Relaxed crystal structures

BiRhS (P213), relaxed in PBE:
{"group": "P2_13", "cell": {"a": 6.213}, "sites": [["Rh", "4a", 0.2732, 0.2732, 0.2732], ["Bi", "4a", 0.6214, 0.6214, 0.6214], ["S", "4a", 0.869, 0.869, 0.869]]}

PtSnS (P213), relaxed in PBE:
{"group": "P2_13", "cell": {"a": 6.203}, "sites": [["Pt", "4a", 0.2622, 0.2622, 0.2622], ["Sn", "4a", 0.6298, 0.6298, 0.6298], ["S", "4a", 0.8689, 0.8689, 0.8689]]}

PdSnS (P213), relaxed in PBE:
{"group": "P2_13", "cell": {"a": 6.212}, "sites": [["Pd", "4a", 0.2635, 0.2635, 0.2635], ["Sn", "4a", 0.6333, 0.6333, 0.6333], ["S", "4a", 0.8719, 0.8719, 0.8719]]}

PtGeS (P213), relaxed in PBE:
{"group": "P2_13", "cell": {"a": 5.943}, "sites": [["Pt", "4a", 0.2508, 0.2508, 0.2508], ["Ge", "4a", 0.6354, 0.6354, 0.6354], ["S", "4a", 0.8646, 0.8646, 0.8646]]}

NiSnS (P213), relaxed in PBE:
{"group": "P2_13", "cell": {"a": 5.924}, "sites": [["Ni", "4a", 0.2754, 0.2754, 0.2754], ["Sn", "4a", 0.6233, 0.6233, 0.6233], ["S", "4a", 0.8773, 0.8773, 0.8773]]}

OsTeS (P213), relaxed in PBE:
{"group": "P2_13", "cell": {"a": 6.08}, "sites": [["Os", "4a", 0.2665, 0.2665, 0.2665], ["Te", "4a", 0.624, 0.624, 0.624], ["S", "4a", 0.8685, 0.8685, 0.8685]]}

PbPtS (P213), relaxed in PBE:
{"group": "P2_13", "cell": {"a": 6.319}, "sites": [["Pt", "4a", 0.2747, 0.2747, 0.2747], ["Pb", "4a", 0.6205, 0.6205, 0.6205], ["S", "4a", 0.8705, 0.8705, 0.8705]]}
